Relaxed structures: Pm-3m ZrRu(100) on Fm-3m TbAs(100)

8 cells of ZrRu(100) on 5 of TbAs(100), with [01-1] along [01-3]; the film is strained by +0.1% and +0.1% in the plane and +0.1% along its normal. The learned potential PET-MAD placed the film on the substrate, for up to three pairs of terminations. DFT then relaxed up to 6 Å on each side of the interface, with the rest of the substrate held and the rest of the film rigid, and the same atoms of each slab alone.

The interface (20 As, 32 Ru, 20 Tb and 32 Zr atoms), relaxed in r2SCAN+rVV10:
104
Lattice="4.1182 8.2364 0 -8.2364 4.1182 0 0 0 35.84" pbc="T T F"
As -0.001 0.005 6.845
As -4.119 4.123 6.845
As -0.001 4.123 6.845
As -4.119 8.241 6.845
As -0.001 8.241 6.845
Tb -2.062 2.065 6.985
Tb -6.18 6.183 6.985
Tb -2.062 6.183 6.985
Tb 2.056 6.183 6.985
Tb -2.062 10.301 6.985
Tb 0 0.003 9.778
As -2.062 2.062 9.807
Tb -4.119 4.122 9.778
Tb 0 4.122 9.778
As -6.18 6.181 9.807
As -2.062 6.181 9.807
As 2.056 6.181 9.807
Tb -4.119 8.24 9.778
Tb 0 8.24 9.778
As -2.062 10.299 9.807
Tb 2.028 6.198 12.629
Tb -2.101 2.079 12.701
As -4.182 4.13 12.714
As -0.012 4.159 12.685
Tb -6.221 6.195 12.703
Tb -2.101 6.193 12.681
As -0.017 8.239 12.696
As 4.078 8.234 12.686
As -4.175 8.272 12.659
Tb -2.095 10.307 12.715
As -2.099 2.078 15.517
As -2.144 6.25 15.486
Tb -4.209 8.092 15.496
Tb -8.182 4.199 15.552
Tb -0.24 4.217 15.558
Tb -0.071 8.359 15.589
Tb -4.16 4.134 15.676
As -6.342 6.314 15.692
As -2.227 10.241 15.721
As 2.092 6.188 16.34
Ru 1.445 3.977 17.721
Ru -3.89 9.486 17.784
Ru -1.989 2.86 17.865
Ru -6.056 5.156 17.878
Ru -2.82 6.101 17.86
Ru 0.218 6.903 17.895
Ru 3.009 8.058 17.95
Ru -0.997 10.273 17.887
Zr 0.121 1.969 19.203
Zr -3.973 4.059 19.222
Zr -0.884 4.978 19.211
Zr -4.931 7.14 19.204
Zr -1.919 8.151 19.207
Zr 1.091 9.17 19.266
Zr -2.963 11.315 19.287
Zr 2.205 6.063 19.355
Ru -1.929 2.999 20.967
Ru 1.17 4.021 20.955
Ru -6.036 5.082 20.969
Ru -2.943 6.095 20.959
Ru 0.109 7.113 20.987
Ru 3.217 8.178 20.999
Ru -3.974 9.183 20.969
Ru -0.9 10.22 20.978
Zr 0.136 1.982 22.525
Zr -3.985 4.04 22.525
Zr -0.901 5.061 22.521
Zr -5.01 7.124 22.52
Zr -1.926 8.152 22.526
Zr 1.159 9.19 22.539
Zr -2.952 11.249 22.544
Zr 2.189 6.096 22.568
Ru -1.925 3.007 24.174
Ru 1.164 4.036 24.174
Ru -6.043 5.066 24.174
Ru -2.954 6.095 24.174
Ru 0.134 7.125 24.174
Ru 3.223 8.155 24.174
Ru -3.984 9.184 24.174
Ru -0.895 10.214 24.174
Zr 0.138 1.981 25.794
Zr -3.98 4.04 25.794
Zr -0.892 5.069 25.794
Zr 2.197 6.099 25.794
Zr -5.01 7.128 25.794
Zr -1.921 8.158 25.794
Zr 1.167 9.188 25.794
Zr -2.951 11.247 25.794
Ru -1.927 3.005 27.487
Ru 1.162 4.035 27.487
Ru -6.045 5.064 27.487
Ru -2.957 6.094 27.487
Ru 0.132 7.123 27.487
Ru 3.221 8.153 27.487
Ru -3.986 9.182 27.487
Ru -0.898 10.212 27.487
Zr 0.132 1.978 29.036
Zr -3.986 4.037 29.036
Zr -0.898 5.067 29.036
Zr 2.191 6.096 29.036
Zr -5.016 7.126 29.036
Zr -1.927 8.155 29.036
Zr 1.161 9.185 29.036
Zr -2.957 11.244 29.036

The strained slab of Pm-3m ZrRu(100) alone (32 Ru and 32 Zr atoms), relaxed in r2SCAN+rVV10:
64
Lattice="4.1182 8.2364 0 -8.2364 4.1182 0 0 0 25.6" pbc="T T F"
Ru -2.044 3.079 7.328
Ru 1.044 4.11 7.326
Ru -6.164 5.139 7.327
Ru -3.074 6.17 7.327
Ru 0.015 7.198 7.327
Ru 3.103 8.227 7.327
Ru -4.104 9.258 7.327
Ru -1.015 10.286 7.327
Zr 0.015 2.051 8.553
Zr -4.104 4.11 8.55
Zr -1.015 5.14 8.553
Zr 2.074 6.169 8.554
Zr -5.133 7.199 8.552
Zr -2.044 8.228 8.553
Zr 1.044 9.257 8.553
Zr -3.074 11.317 8.553
Ru -2.044 3.08 10.331
Ru 1.044 4.11 10.332
Ru -6.163 5.139 10.331
Ru -3.074 6.169 10.331
Ru 0.015 7.199 10.333
Ru 3.103 8.228 10.332
Ru -4.103 9.258 10.332
Ru -1.015 10.287 10.331
Zr 0.015 2.051 11.834
Zr -4.103 4.11 11.833
Zr -1.015 5.14 11.834
Zr 2.074 6.169 11.835
Zr -5.133 7.199 11.834
Zr -2.044 8.228 11.834
Zr 1.044 9.258 11.834
Zr -3.073 11.317 11.834
Ru -2.044 3.081 13.498
Ru 1.044 4.11 13.498
Ru -6.162 5.14 13.498
Ru -3.074 6.169 13.498
Ru 0.015 7.199 13.498
Ru 3.103 8.229 13.498
Ru -4.103 9.258 13.498
Ru -1.015 10.288 13.498
Zr 0.018 2.055 15.118
Zr -4.1 4.114 15.118
Zr -1.011 5.143 15.118
Zr 2.078 6.173 15.118
Zr -5.129 7.203 15.118
Zr -2.041 8.232 15.118
Zr 1.048 9.262 15.118
Zr -3.07 11.321 15.118
Ru -2.046 3.079 16.811
Ru 1.042 4.109 16.811
Ru -6.165 5.138 16.811
Ru -3.076 6.168 16.811
Ru 0.013 7.197 16.811
Ru 3.101 8.227 16.811
Ru -4.105 9.256 16.811
Ru -1.017 10.286 16.811
Zr 0.012 2.052 18.36
Zr -4.106 4.111 18.36
Zr -1.017 5.141 18.36
Zr 2.071 6.17 18.36
Zr -5.135 7.2 18.36
Zr -2.047 8.23 18.36
Zr 1.042 9.259 18.36
Zr -3.076 11.318 18.36

The interface (20 As, 32 Ru, 20 Tb and 32 Zr atoms), relaxed in r2SCAN+rVV10:
104
Lattice="4.1182 8.2364 0 -8.2364 4.1182 0 0 0 35.84" pbc="T T F"
As -0.001 0.005 6.638
As -4.119 4.123 6.638
As -0.001 4.123 6.638
As -4.119 8.241 6.638
As -0.001 8.241 6.638
Tb -2.062 2.065 6.778
Tb -6.18 6.183 6.778
Tb -2.062 6.183 6.778
Tb 2.056 6.183 6.778
Tb -2.062 10.301 6.778
Tb 0 0.003 9.571
As -2.062 2.062 9.6
Tb -4.119 4.122 9.571
Tb 0 4.122 9.571
As -6.18 6.181 9.6
As -2.062 6.181 9.6
As 2.056 6.181 9.6
Tb -4.119 8.24 9.571
Tb 0 8.24 9.571
As -2.062 10.299 9.6
As -0.001 0.016 12.447
As -4.132 4.122 12.447
As 0.011 4.122 12.447
Tb -6.179 6.181 12.441
As -4.12 8.228 12.447
Tb -2.063 2.07 12.477
Tb -2.059 6.174 12.478
Tb 2.065 6.183 12.477
As -0.002 8.24 12.515
Tb -2.068 10.297 12.478
Tb -4.125 4.083 15.197
Tb 0.003 4.161 15.197
Tb -4.081 8.235 15.197
Tb 4.077 8.245 15.197
Tb -0.002 8.24 15.309
As -2.019 2.067 15.632
As 2.061 6.139 15.631
As -2.103 6.177 15.631
As -2.065 10.342 15.632
As -6.18 6.181 15.966
Zr -0.126 2.64 18.04
Zr -6.759 4 18.041
Zr -4 5.602 18.042
Zr -5.603 8.362 18.041
Zr -3.293 2.291 18.137
Zr -0.832 5.952 18.137
Zr 2.285 7.411 18.137
Zr -2.291 9.069 18.137
Ru -2.062 4.121 19.73
Ru -0.003 8.238 19.685
Ru -4.121 10.298 19.73
Ru -1.054 1.015 19.835
Ru -5.134 3.069 19.836
Ru 1.009 5.171 19.836
Ru -6.18 6.18 19.766
Ru -3.069 7.226 19.836
Zr -3.122 2.068 21.401
Zr -0.016 3.072 21.381
Zr -7.191 4.107 21.382
Zr -4.108 5.168 21.382
Zr -1.002 6.172 21.401
Zr 2.063 7.239 21.401
Zr -5.169 8.251 21.381
Zr -2.069 9.237 21.401
Ru -1.028 1.032 23.016
Ru -5.151 3.095 23.016
Ru -2.062 4.12 23
Ru 1.027 5.145 23.016
Ru -6.18 6.179 23.004
Ru -3.096 7.208 23.016
Ru -0.003 8.238 22.99
Ru -4.121 10.297 23
Zr -3.091 2.061 24.673
Zr -0.003 3.091 24.673
Zr -7.21 4.12 24.673
Zr -4.121 5.15 24.673
Zr -1.032 6.18 24.673
Zr 2.056 7.209 24.673
Zr -5.151 8.239 24.673
Zr -2.062 9.268 24.673
Ru -1.033 1.029 26.229
Ru -5.151 3.088 26.229
Ru -2.063 4.118 26.229
Ru 1.026 5.147 26.229
Ru -6.181 6.177 26.229
Ru -3.092 7.207 26.229
Ru -0.004 8.236 26.229
Ru -4.122 10.295 26.229
Zr -3.093 2.055 27.964
Zr -0.004 3.085 27.964
Zr -7.211 4.114 27.964
Zr -4.122 5.144 27.964
Zr -1.034 6.173 27.964
Zr 2.055 7.203 27.964
Zr -5.152 8.232 27.964
Zr -2.063 9.262 27.964
Ru -1.035 1.025 29.216
Ru -5.153 3.084 29.216
Ru -2.064 4.114 29.216
Ru 1.024 5.143 29.216
Ru -6.182 6.173 29.216
Ru -3.094 7.202 29.216
Ru -0.005 8.232 29.216
Ru -4.123 10.291 29.216

The strained slab of Pm-3m ZrRu(100) alone (32 Ru and 32 Zr atoms), relaxed in r2SCAN+rVV10:
64
Lattice="4.1182 8.2364 0 -8.2364 4.1182 0 0 0 25.6" pbc="T T F"
Zr -3.092 2.057 7.342
Zr -0.003 3.085 7.343
Zr -7.206 4.115 7.343
Zr -4.117 5.148 7.343
Zr -1.027 6.175 7.342
Zr 2.059 7.208 7.341
Zr -5.151 8.236 7.343
Zr -2.061 9.261 7.343
Ru -2.06 4.116 8.832
Ru -6.177 6.175 8.832
Ru 0 8.234 8.832
Ru -4.119 10.294 8.832
Ru -1.03 1.028 8.868
Ru -5.149 3.087 8.868
Ru 1.029 5.146 8.868
Ru -3.089 7.205 8.868
Zr -3.091 2.058 10.531
Zr -0.001 3.085 10.531
Zr -7.205 4.115 10.531
Zr -4.117 5.148 10.531
Zr -1.028 6.174 10.531
Zr 2.06 7.207 10.53
Zr -5.15 8.235 10.531
Zr -2.06 9.262 10.531
Ru -1.03 1.028 12.142
Ru -5.148 3.087 12.142
Ru -2.059 4.116 12.138
Ru 1.029 5.146 12.143
Ru -6.177 6.176 12.138
Ru -3.089 7.205 12.142
Ru 0 8.235 12.138
Ru -4.118 10.294 12.138
Zr -3.089 2.057 13.796
Zr 0 3.087 13.796
Zr -7.207 4.117 13.796
Zr -4.118 5.146 13.796
Zr -1.03 6.176 13.796
Zr 2.059 7.205 13.796
Zr -5.148 8.235 13.796
Zr -2.059 9.264 13.796
Ru -1.03 1.025 15.353
Ru -5.149 3.084 15.353
Ru -2.06 4.114 15.353
Ru 1.029 5.144 15.353
Ru -6.178 6.173 15.353
Ru -3.089 7.203 15.353
Ru -0.001 8.232 15.353
Ru -4.119 10.291 15.353
Zr -3.09 2.051 17.088
Zr -0.001 3.081 17.088
Zr -7.208 4.11 17.088
Zr -4.12 5.14 17.088
Zr -1.031 6.169 17.088
Zr 2.058 7.199 17.088
Zr -5.149 8.229 17.088
Zr -2.061 9.258 17.088
Ru -1.032 1.021 18.34
Ru -5.15 3.08 18.34
Ru -2.061 4.11 18.34
Ru 1.027 5.139 18.34
Ru -6.18 6.169 18.34
Ru -3.091 7.199 18.34
Ru -0.002 8.228 18.34
Ru -4.121 10.287 18.34
